Relaxed structures: P63/mmc Ta3AlC2(0001) on P42/nmc HfO2(101)

8 cells of Ta3AlC2(0001) on 3 of HfO2(101), with [11-20] along [10-1]; the film is strained by +1.7% and +0.2% in the plane and −0.6% along its normal. The learned potential PET-MAD placed the film on the substrate, for up to three pairs of terminations. DFT then relaxed up to 6 Å on each side of the interface, with the rest of the substrate held and the rest of the film rigid, and the same atoms of each slab alone.

The interface (16 Al, 32 C, 42 Hf, 84 O and 48 Ta atoms), relaxed in r2SCAN+rVV10:
222
Lattice="0 6.265 0 -10.6927 0 0 0 0 51.2" pbc="T T F"
O -8.926 5.683 6.568
O -5.362 5.683 6.568
O -1.798 5.683 6.568
O -7.128 2.238 6.771
O -3.564 2.238 6.771
O 0 2.238 6.771
Hf -8.917 1.302 7.402
Hf -5.352 1.302 7.402
Hf -1.788 1.302 7.402
Hf -10.681 4.524 7.499
Hf -7.116 4.524 7.499
Hf -3.552 4.524 7.499
O -8.907 3.644 8.083
O -5.343 3.644 8.083
O -1.778 3.644 8.083
O -7.134 0.114 8.328
O -3.57 0.114 8.328
O -0.006 0.114 8.328
O -8.915 1.509 9.47
O -5.35 1.509 9.47
O -1.786 1.509 9.47
O -10.691 4.261 9.733
O -7.126 4.261 9.733
O -3.562 4.261 9.733
Hf -8.911 3.38 10.328
Hf -5.347 3.38 10.328
Hf -1.783 3.38 10.328
Hf -10.692 0.277 10.372
Hf -7.127 0.277 10.372
Hf -3.563 0.277 10.372
O -8.91 5.679 10.956
O -5.346 5.679 10.956
O -1.782 5.679 10.956
O -7.128 2.149 11.223
O -3.564 2.149 11.223
O 0 2.149 11.223
O -8.911 3.565 12.413
O -5.346 3.565 12.413
O -1.782 3.565 12.413
O -7.128 0.022 12.697
O -3.564 0.022 12.697
O 0 0.022 12.697
Hf -7.128 2.3 13.288
Hf -3.564 2.3 13.288
Hf 0 2.3 13.288
Hf -8.911 5.433 13.288
Hf -5.346 5.433 13.288
Hf -1.782 5.433 13.288
O -8.911 1.446 13.878
O -5.346 1.446 13.878
O -1.782 1.446 13.878
O -7.128 4.168 14.162
O -3.564 4.168 14.162
O 0 4.168 14.162
O -8.911 5.593 15.344
O -5.346 5.593 15.344
O -1.782 5.593 15.344
O -7.128 2.05 15.628
O -3.564 2.05 15.628
O 0 2.05 15.628
Hf -8.911 1.196 16.219
Hf -5.346 1.196 16.219
Hf -1.782 1.196 16.219
Hf -7.128 4.328 16.219
Hf -3.564 4.328 16.219
Hf 0 4.328 16.219
O -8.911 3.474 16.809
O -5.346 3.474 16.809
O -1.782 3.474 16.809
O -7.128 6.196 17.094
O -3.564 6.196 17.094
O 0 6.196 17.094
O -8.911 1.356 18.275
O -5.346 1.356 18.275
O -1.782 1.356 18.275
O -7.128 4.077 18.559
O -3.564 4.077 18.559
O 0 4.077 18.559
Hf -7.128 0.091 19.15
Hf -3.564 0.091 19.15
Hf 0 0.091 19.15
Hf -8.911 3.223 19.15
Hf -5.346 3.223 19.15
Hf -1.782 3.223 19.15
O -8.911 5.502 19.741
O -5.346 5.502 19.741
O -1.782 5.502 19.741
O -7.128 1.959 20.025
O -3.564 1.959 20.025
O 0 1.959 20.025
O -8.816 3.324 21.206
O -5.387 3.376 21.222
O -1.93 3.474 21.222
O -10.563 6.13 21.549
O -7.128 6.103 21.581
O -3.689 6.126 21.586
Hf -7.067 2.07 22.029
Hf -1.813 5.364 22.039
Hf -10.631 2.047 22.128
Hf -3.533 2.171 22.098
Hf -8.877 5.143 22.109
O -1.758 1.214 22.291
Hf -5.399 5.184 22.321
O -10.628 3.97 22.842
O -5.345 1.377 22.93
O -8.796 1.415 22.978
O -7.066 3.74 23.144
O -3.76 4.044 23.074
O -8.822 5.346 24.13
O -1.734 5.388 24.073
O -5.872 5.566 24.32
O -3.178 1.938 24.386
O -0.218 1.891 24.389
Hf -10.585 4.19 24.859
Hf -9.019 1.023 25.108
Hf -5.1 1.128 25.089
Hf -3.34 4.06 25.103
Hf -7.098 4.084 25.248
Hf -1.726 0.807 25.327
O -7.079 1.724 25.462
O -5.111 3.211 25.576
O -9.083 3.164 25.675
O -3.735 5.982 25.719
O -10.506 6.012 25.821
O -1.548 3.879 25.982
O -7.944 5.772 26.524
Ta -7.038 1.315 27.739
Ta -4.339 6.075 27.841
Ta -9.665 2.922 27.896
Ta -4.522 2.947 27.854
Ta -9.774 6.014 27.876
Ta -1.694 4.428 27.962
Ta -1.742 1.353 28.141
Ta -7.088 4.55 28.085
C -10.584 1.343 29.148
C -5.301 1.354 29.13
C -7.948 2.898 29.145
C -2.67 2.96 29.152
C -10.627 4.474 29.194
C -5.272 4.528 29.161
C -2.618 6.031 29.184
C -7.98 6.131 29.183
Ta -8.843 1.372 30.448
Ta -3.516 4.498 30.442
Ta -3.524 1.38 30.491
Ta -6.186 2.923 30.455
Ta -0.812 2.939 30.485
Ta -8.869 4.488 30.479
Ta -0.817 6.041 30.499
Ta -6.163 6.072 30.474
C -7.059 1.367 31.785
C -1.717 1.36 31.78
C -9.732 2.937 31.792
C -4.403 2.93 31.788
C -7.06 4.498 31.773
C -1.715 4.489 31.788
C -9.729 6.059 31.786
C -4.39 6.066 31.791
Ta -10.621 1.364 33.026
Ta -5.274 1.364 33.026
Ta -7.948 2.93 33.026
Ta -2.601 2.93 33.026
Ta -10.621 4.496 33.026
Ta -5.274 4.496 33.026
Ta -7.948 6.063 33.026
Ta -2.601 6.063 33.026
Al -8.83 1.362 35.236
Al -3.484 1.362 35.236
Al -6.157 2.928 35.236
Al -0.811 2.928 35.236
Al -8.83 4.494 35.236
Al -3.484 4.494 35.236
Al -6.157 6.06 35.236
Al -0.811 6.06 35.236
Ta -10.619 1.361 37.445
Ta -5.273 1.361 37.445
Ta -7.946 2.928 37.445
Ta -2.6 2.928 37.445
Ta -10.619 4.494 37.445
Ta -5.273 4.494 37.445
Ta -7.946 6.06 37.445
Ta -2.6 6.06 37.445
C -7.063 1.362 38.695
C -1.717 1.362 38.695
C -9.736 2.928 38.695
C -4.39 2.928 38.695
C -7.063 4.494 38.695
C -1.717 4.494 38.695
C -9.736 6.061 38.695
C -4.39 6.061 38.695
Ta -8.85 1.362 39.995
Ta -3.504 1.362 39.995
Ta -6.177 2.928 39.995
Ta -0.831 2.928 39.995
Ta -8.85 4.494 39.995
Ta -3.504 4.494 39.995
Ta -6.177 6.061 39.995
Ta -0.831 6.061 39.995
C -10.638 1.361 41.298
C -5.291 1.361 41.298
C -7.965 2.927 41.298
C -2.618 2.927 41.298
C -10.638 4.494 41.298
C -5.291 4.494 41.298
C -7.965 6.06 41.298
C -2.618 6.06 41.298
Ta -7.082 1.362 42.522
Ta -1.735 1.362 42.522
Ta -9.755 2.929 42.522
Ta -4.409 2.929 42.522
Ta -7.082 4.495 42.522
Ta -1.735 4.495 42.522
Ta -9.755 6.061 42.522
Ta -4.409 6.061 42.522
Al -8.858 1.359 44.702
Al -3.512 1.359 44.702
Al -6.185 2.925 44.702
Al -0.838 2.925 44.702
Al -8.858 4.492 44.702
Al -3.512 4.492 44.702
Al -6.185 6.058 44.702
Al -0.838 6.058 44.702

The strained slab of P63/mmc Ta3AlC2(0001) alone (16 Al, 32 C and 48 Ta atoms), relaxed in r2SCAN+rVV10:
96
Lattice="0 6.265 0 -10.6927 0 0 0 0 30.24" pbc="T T F"
Ta -7.013 1.43 6.769
Ta -1.666 1.43 6.769
Ta -9.686 2.996 6.769
Ta -4.339 2.996 6.769
Ta -7.013 4.562 6.769
Ta -1.666 4.562 6.77
Ta -9.686 6.129 6.769
Ta -4.339 6.129 6.769
C -10.577 1.43 7.945
C -5.231 1.43 7.945
C -7.904 2.996 7.945
C -2.558 2.996 7.945
C -10.577 4.562 7.945
C -5.231 4.562 7.945
C -7.904 6.128 7.945
C -2.558 6.128 7.945
Ta -8.791 1.43 9.256
Ta -3.445 1.43 9.256
Ta -6.118 2.996 9.256
Ta -0.771 2.996 9.256
Ta -8.791 4.562 9.256
Ta -3.445 4.562 9.256
Ta -6.118 6.128 9.256
Ta -0.771 6.128 9.256
C -7.008 1.43 10.582
C -1.662 1.43 10.582
C -9.681 2.996 10.582
C -4.335 2.996 10.582
C -7.008 4.562 10.582
C -1.662 4.562 10.582
C -9.681 6.128 10.582
C -4.335 6.128 10.582
Ta -10.578 1.43 11.817
Ta -5.232 1.43 11.817
Ta -7.905 2.996 11.817
Ta -2.558 2.996 11.817
Ta -10.578 4.562 11.817
Ta -5.232 4.562 11.817
Ta -7.905 6.128 11.817
Ta -2.558 6.128 11.817
Al -8.787 1.427 14.026
Al -3.441 1.427 14.026
Al -6.114 2.994 14.026
Al -0.768 2.994 14.026
Al -8.787 4.56 14.026
Al -3.441 4.56 14.026
Al -6.114 6.126 14.026
Al -0.768 6.126 14.026
Ta -10.576 1.427 16.236
Ta -5.23 1.427 16.236
Ta -7.903 2.994 16.236
Ta -2.557 2.994 16.236
Ta -10.576 4.56 16.236
Ta -5.23 4.56 16.236
Ta -7.903 6.126 16.236
Ta -2.557 6.126 16.236
C -7.02 1.427 17.485
C -1.674 1.427 17.485
C -9.693 2.994 17.485
C -4.347 2.994 17.485
C -7.02 4.56 17.485
C -1.674 4.56 17.485
C -9.693 6.126 17.485
C -4.347 6.126 17.485
Ta -8.807 1.428 18.786
Ta -3.461 1.428 18.786
Ta -6.134 2.994 18.786
Ta -0.788 2.994 18.786
Ta -8.807 4.56 18.786
Ta -3.461 4.56 18.786
Ta -6.134 6.126 18.786
Ta -0.788 6.126 18.786
C -10.595 1.427 20.088
C -5.249 1.427 20.088
C -7.922 2.993 20.088
C -2.575 2.993 20.088
C -10.595 4.559 20.088
C -5.249 4.559 20.088
C -7.922 6.125 20.088
C -2.575 6.125 20.088
Ta -7.039 1.428 21.313
Ta -1.692 1.428 21.313
Ta -9.712 2.994 21.313
Ta -4.366 2.994 21.313
Ta -7.039 4.561 21.313
Ta -1.692 4.561 21.313
Ta -9.712 6.127 21.313
Ta -4.366 6.127 21.313
Al -8.815 1.425 23.493
Al -3.469 1.425 23.493
Al -6.142 2.991 23.493
Al -0.795 2.991 23.493
Al -8.815 4.557 23.493
Al -3.469 4.557 23.493
Al -6.142 6.123 23.493
Al -0.795 6.123 23.493

The interface (16 Al, 32 C, 42 Hf, 84 O and 48 Ta atoms), relaxed in r2SCAN+rVV10:
222
Lattice="0 6.265 0 -10.6927 0 0 0 0 51.2" pbc="T T F"
O -8.926 5.683 6.527
O -5.362 5.683 6.527
O -1.798 5.683 6.527
O -7.128 2.238 6.731
O -3.564 2.238 6.731
O 0 2.238 6.731
Hf -8.917 1.302 7.362
Hf -5.352 1.302 7.362
Hf -1.788 1.302 7.362
Hf -10.681 4.524 7.458
Hf -7.116 4.524 7.458
Hf -3.552 4.524 7.458
O -8.907 3.644 8.043
O -5.343 3.644 8.043
O -1.778 3.644 8.043
O -7.134 0.114 8.287
O -3.57 0.114 8.287
O -0.006 0.114 8.287
O -8.915 1.509 9.429
O -5.35 1.509 9.429
O -1.786 1.509 9.429
O -10.691 4.261 9.692
O -7.126 4.261 9.692
O -3.562 4.261 9.692
Hf -10.692 0.277 10.332
Hf -7.127 0.277 10.332
Hf -3.563 0.277 10.332
Hf -8.911 3.38 10.288
Hf -5.347 3.38 10.288
Hf -1.783 3.38 10.288
O -8.91 5.679 10.915
O -5.346 5.679 10.915
O -1.782 5.679 10.915
O -7.128 2.149 11.182
O -3.564 2.149 11.182
O 0 2.149 11.182
O -8.911 3.565 12.372
O -5.346 3.565 12.372
O -1.782 3.565 12.372
O -7.128 0.022 12.656
O -3.564 0.022 12.656
O 0 0.022 12.656
Hf -7.128 2.3 13.247
Hf -3.564 2.3 13.247
Hf 0 2.3 13.247
Hf -8.911 5.433 13.247
Hf -5.346 5.433 13.247
Hf -1.782 5.433 13.247
O -8.911 1.446 13.837
O -5.346 1.446 13.837
O -1.782 1.446 13.837
O -7.128 4.168 14.122
O -3.564 4.168 14.122
O 0 4.168 14.122
O -8.911 5.593 15.303
O -5.346 5.593 15.303
O -1.782 5.593 15.303
O -7.128 2.05 15.587
O -3.564 2.05 15.587
O 0 2.05 15.587
Hf -8.911 1.196 16.178
Hf -5.346 1.196 16.178
Hf -1.782 1.196 16.178
Hf -7.128 4.328 16.178
Hf -3.564 4.328 16.178
Hf 0 4.328 16.178
O -8.911 3.474 16.769
O -5.346 3.474 16.769
O -1.782 3.474 16.769
O -7.128 6.196 17.053
O -3.564 6.196 17.053
O 0 6.196 17.053
O -8.911 1.356 18.234
O -5.346 1.356 18.234
O -1.782 1.356 18.234
O -7.128 4.077 18.518
O -3.564 4.077 18.518
O 0 4.077 18.518
Hf -7.128 0.091 19.109
Hf -3.564 0.091 19.109
Hf 0 0.091 19.109
Hf -8.911 3.223 19.109
Hf -5.346 3.223 19.109
Hf -1.782 3.223 19.109
O -8.911 5.502 19.7
O -5.346 5.502 19.7
O -1.782 5.502 19.7
O -7.128 1.959 19.984
O -3.564 1.959 19.984
O 0 1.959 19.984
O -8.961 3.4 21.179
O -5.295 3.412 21.171
O -1.778 3.404 21.167
O -3.548 6.024 21.448
O -7.146 6.11 21.464
O -0.006 6.058 21.469
Hf -3.542 2.102 21.994
Hf -0.038 2.1 22.012
Hf -8.899 5.249 22.04
Hf -7.116 2.091 22.098
Hf -5.369 5.275 22.052
Hf -1.785 5.256 22.135
O -5.266 1.25 22.527
O -1.794 1.201 22.585
O -8.988 1.301 22.645
O -7.107 3.966 22.931
O -3.483 3.932 23.009
O -0.097 3.947 23.008
O -8.873 5.451 24.087
O -5.375 5.466 24.111
O -7.087 1.448 24.153
O -1.808 5.421 24.347
O -0.099 1.768 24.527
O -3.487 1.749 24.581
Hf -8.871 1.043 25.011
Hf -10.597 3.983 25.01
Hf -3.651 3.99 25.007
Hf -7.12 4.378 24.984
Hf -5.369 1.031 25.137
O -8.75 3.159 25.105
Hf -1.778 0.962 25.202
O -5.487 3.153 25.202
O -1.794 3.369 25.99
O -7.187 6.263 26.137
O -4.162 5.519 26.243
O -10.165 5.585 26.202
Al -7.177 0.407 27.919
Al -4.553 1.958 27.946
Al -9.776 2.105 27.919
Al -1.791 3.411 27.858
Al -1.897 0.513 27.999
Al -7.179 3.561 27.969
Al -9.99 5.309 27.954
Al -4.464 5.281 27.982
Ta -8.974 0.485 30.103
Ta -0.943 2.039 30.144
Ta -8.98 3.627 30.138
Ta -3.635 3.586 30.071
Ta -6.301 5.178 30.116
Ta -0.981 5.162 30.098
Ta -3.634 0.475 30.175
Ta -6.314 2.042 30.155
C -5.427 0.47 31.384
C -0.076 0.466 31.367
C -2.745 2.045 31.375
C -8.104 2.054 31.376
C -5.415 3.602 31.367
C -0.073 3.612 31.369
C -8.087 5.179 31.37
C -2.752 5.161 31.368
Ta -7.208 0.473 32.672
Ta -1.856 0.472 32.687
Ta -9.878 2.043 32.681
Ta -4.535 2.041 32.684
Ta -7.21 3.611 32.687
Ta -1.865 3.607 32.663
Ta -9.884 5.177 32.663
Ta -4.535 5.167 32.672
C -8.996 0.474 33.982
C -3.649 0.474 33.982
C -6.322 2.041 33.982
C -0.976 2.041 33.982
C -8.996 3.607 33.982
C -3.649 3.607 33.982
C -6.322 5.173 33.982
C -0.976 5.173 33.982
Ta -5.439 0.475 35.231
Ta -0.092 0.475 35.231
Ta -8.112 2.041 35.231
Ta -2.766 2.041 35.231
Ta -5.439 3.607 35.231
Ta -0.092 3.607 35.231
Ta -8.112 5.173 35.231
Ta -2.766 5.173 35.231
Al -7.223 0.474 37.437
Al -1.877 0.474 37.437
Al -9.896 2.041 37.437
Al -4.55 2.041 37.437
Al -7.223 3.607 37.437
Al -1.877 3.607 37.437
Al -9.896 5.173 37.437
Al -4.55 5.173 37.437
Ta -5.439 0.475 39.645
Ta -0.092 0.475 39.645
Ta -8.112 2.042 39.645
Ta -2.766 2.042 39.645
Ta -5.439 3.608 39.645
Ta -0.092 3.608 39.645
Ta -8.112 5.174 39.645
Ta -2.766 5.174 39.645
C -8.992 0.475 40.881
C -3.646 0.475 40.881
C -6.319 2.041 40.881
C -0.972 2.041 40.881
C -8.992 3.607 40.881
C -3.646 3.607 40.881
C -6.319 5.173 40.881
C -0.972 5.173 40.881
Ta -7.2 0.478 42.192
Ta -1.854 0.478 42.192
Ta -9.873 2.044 42.192
Ta -4.527 2.044 42.192
Ta -7.2 3.61 42.192
Ta -1.854 3.61 42.192
Ta -9.873 5.176 42.192
Ta -4.527 5.176 42.192
C -5.42 0.478 43.492
C -0.073 0.478 43.492
C -8.093 2.045 43.492
C -2.747 2.045 43.492
C -5.42 3.611 43.492
C -0.073 3.611 43.492
C -8.093 5.177 43.492
C -2.747 5.177 43.492
Ta -8.982 0.478 44.715
Ta -3.636 0.478 44.715
Ta -6.309 2.045 44.715
Ta -0.963 2.045 44.715
Ta -8.982 3.611 44.715
Ta -3.636 3.611 44.715
Ta -6.309 5.177 44.715
Ta -0.963 5.177 44.715

The strained slab of P63/mmc Ta3AlC2(0001) alone (16 Al, 32 C and 48 Ta atoms), relaxed in r2SCAN+rVV10:
96
Lattice="0 6.265 0 -10.6927 0 0 0 0 30.24" pbc="T T F"
Al -7.159 0.637 6.691
Al -1.814 0.636 6.691
Al -9.833 2.204 6.691
Al -4.486 2.202 6.691
Al -7.159 3.769 6.691
Al -1.813 3.769 6.691
Al -9.833 5.334 6.691
Al -4.486 5.336 6.691
Ta -8.947 0.637 8.891
Ta -3.601 0.636 8.893
Ta -6.275 2.203 8.892
Ta -0.928 2.203 8.891
Ta -8.948 3.769 8.892
Ta -3.601 3.769 8.892
Ta -6.274 5.336 8.892
Ta -0.928 5.335 8.892
C -5.387 0.637 10.148
C -0.041 0.637 10.146
C -8.06 2.203 10.148
C -2.714 2.203 10.147
C -5.387 3.769 10.146
C -0.041 3.769 10.147
C -8.061 5.335 10.147
C -2.714 5.335 10.149
Ta -7.174 0.635 11.459
Ta -1.825 0.638 11.459
Ta -9.848 2.202 11.459
Ta -4.5 2.204 11.458
Ta -7.173 3.77 11.459
Ta -1.827 3.768 11.459
Ta -9.847 5.337 11.458
Ta -4.502 5.334 11.459
C -8.961 0.637 12.755
C -3.615 0.637 12.755
C -6.288 2.203 12.755
C -0.942 2.203 12.755
C -8.961 3.769 12.755
C -3.615 3.769 12.755
C -6.288 5.335 12.755
C -0.942 5.335 12.755
Ta -5.404 0.637 14.004
Ta -0.058 0.637 14.004
Ta -8.078 2.203 14.004
Ta -2.731 2.203 14.004
Ta -5.404 3.769 14.004
Ta -0.058 3.769 14.004
Ta -8.078 5.336 14.004
Ta -2.731 5.336 14.004
Al -7.189 0.637 16.209
Al -1.843 0.637 16.209
Al -9.862 2.203 16.209
Al -4.516 2.203 16.209
Al -7.189 3.769 16.209
Al -1.843 3.769 16.209
Al -9.862 5.335 16.209
Al -4.516 5.335 16.209
Ta -5.405 0.637 18.418
Ta -0.058 0.637 18.418
Ta -8.078 2.204 18.418
Ta -2.731 2.204 18.418
Ta -5.405 3.77 18.418
Ta -0.058 3.77 18.418
Ta -8.078 5.336 18.418
Ta -2.731 5.336 18.418
C -8.958 0.637 19.654
C -3.611 0.637 19.654
C -6.285 2.203 19.654
C -0.938 2.203 19.654
C -8.958 3.769 19.654
C -3.611 3.769 19.654
C -6.285 5.335 19.654
C -0.938 5.335 19.654
Ta -7.166 0.64 20.965
Ta -1.819 0.64 20.965
Ta -9.839 2.206 20.965
Ta -4.493 2.206 20.965
Ta -7.166 3.772 20.965
Ta -1.819 3.772 20.965
Ta -9.839 5.339 20.965
Ta -4.493 5.339 20.965
C -5.386 0.641 22.265
C -0.039 0.641 22.265
C -8.059 2.207 22.265
C -2.712 2.207 22.265
C -5.386 3.773 22.265
C -0.039 3.773 22.265
C -8.059 5.339 22.265
C -2.712 5.339 22.265
Ta -8.948 0.64 23.488
Ta -3.602 0.64 23.488
Ta -6.275 2.207 23.488
Ta -0.928 2.207 23.488
Ta -8.948 3.773 23.488
Ta -3.602 3.773 23.488
Ta -6.275 5.339 23.488
Ta -0.928 5.339 23.488
